Relaxed surfaces of Se7Ca2Bi12S14 (R-3)

Miller indices refer to the conventional cell with roughly a = 10.7 Å, c = 27.6 Å. A slab's termination, or an adsorbate's site, needn't be the most stable one. Unless it was free, the lattice is the bulk crystal's, which may come from another functional.

A (0001) slab (12 Bi, 2 Ca, 14 S and 7 Se atoms), relaxed in RPBE:
35
Lattice="10.7286 0 0 -5.3643 9.2913 0 0 0 21.8694" pbc="T T F"
S 0 0 7.435
S 6.975 1.242 7.465
S 2.952 2.63 7.465
S -0.832 4.007 7.479
S 6.166 5.419 7.465
S 2.31 6.567 7.479
S -1.478 8.009 7.479
Bi 2.3 0.479 8.882
Bi 9.164 1.753 8.882
Ca 5.364 3.097 8.86
Bi 1.52 4.375 8.936
Bi -2.335 5.787 8.936
Bi 4.629 7.06 8.882
Bi 0.815 8.42 8.936
Se 4.598 0.932 10.872
Se 7.622 3.516 10.872
Se 3.873 4.843 10.872
Se 0 6.194 10.935
Se 0.766 2.165 10.998
Se -3.873 7.546 10.998
Se 3.107 8.872 10.998
Bi -0.815 3.968 12.934
Bi 2.335 6.601 12.934
Bi -1.52 8.013 12.934
Ca 0 0 13.01
Bi 6.929 1.344 12.987
Bi 3.064 2.618 12.987
Bi 6.1 5.329 12.987
S 2.412 0.467 14.404
S 9.118 1.855 14.404
S 5.364 3.097 14.434
S 1.478 4.38 14.391
S -2.31 5.822 14.391
S 4.563 6.969 14.404
S 0.832 8.381 14.391

A (0001) slab with H added as an adsorbate (12 Bi, 2 Ca, 1 H, 14 S and 7 Se atoms), relaxed in RPBE with the first 21 atoms held:
36
Lattice="10.7286 0 0 -5.3643 9.2913 0 0 0 21.8694" pbc="T T F"
S 0 0 6.185
S 6.975 1.242 6.215
S 2.952 2.63 6.215
S -0.832 4.007 6.229
S 6.166 5.419 6.215
S 2.31 6.567 6.229
S -1.478 8.009 6.229
Bi 2.3 0.479 7.632
Bi 9.164 1.753 7.632
Ca 5.364 3.097 7.61
Bi 4.629 7.06 7.632
Bi 1.52 4.375 7.686
Bi -2.335 5.787 7.686
Bi 0.815 8.42 7.686
Se 4.598 0.932 9.622
Se 7.622 3.516 9.622
Se 3.873 4.843 9.622
Se 0.766 2.165 9.748
Se 0 6.194 9.685
Se -3.873 7.546 9.748
Se 3.107 8.872 9.748
Bi 6.214 5.197 11.616
Bi 2.137 6.561 11.56
Ca 0.043 0.108 11.711
Bi 6.926 1.283 11.744
Bi 3.084 2.623 11.72
Bi -0.811 3.923 11.733
Bi -1.579 8.022 11.707
S 1.482 4.395 13.144
S -2.323 5.776 13.143
S 4.604 7.051 13.083
S 0.779 8.347 13.139
S 2.399 0.486 13.175
S 9.12 1.824 13.184
S 5.386 3.099 13.169
H 4.625 6.711 14.391

A (0001) slab with H added as an adsorbate (12 Bi, 2 Ca, 1 H, 14 S and 7 Se atoms), relaxed in RPBE with the first 21 atoms held:
36
Lattice="10.7286 0 0 -5.3643 9.2913 0 0 0 21.8694" pbc="T T F"
S 0 0 6.185
S 6.975 1.242 6.215
S 2.952 2.63 6.215
S -0.832 4.007 6.229
S 6.166 5.419 6.215
S 2.31 6.567 6.229
S -1.478 8.009 6.229
Bi 2.3 0.479 7.632
Bi 9.164 1.753 7.632
Ca 5.364 3.097 7.61
Bi 4.629 7.06 7.632
Bi 1.52 4.375 7.686
Bi -2.335 5.787 7.686
Bi 0.815 8.42 7.686
Se 4.598 0.932 9.622
Se 7.622 3.516 9.622
Se 3.873 4.843 9.622
Se 0.766 2.165 9.748
Se 0 6.194 9.685
Se -3.873 7.546 9.748
Se 3.107 8.872 9.748
Bi 6.185 5.547 11.569
Bi 6.991 1.294 11.703
Bi 2.994 2.588 11.716
Bi -0.82 3.989 11.682
Bi 2.352 6.569 11.666
Bi -1.434 8.046 11.716
Ca -0.014 0.037 11.764
S 1.478 4.378 13.142
S -2.307 5.862 13.112
S 4.598 6.996 13.108
S 2.39 0.453 13.155
S 9.126 1.866 13.16
S 0.868 8.384 13.159
S 5.305 2.942 13.39
H 4.962 1.926 14.221
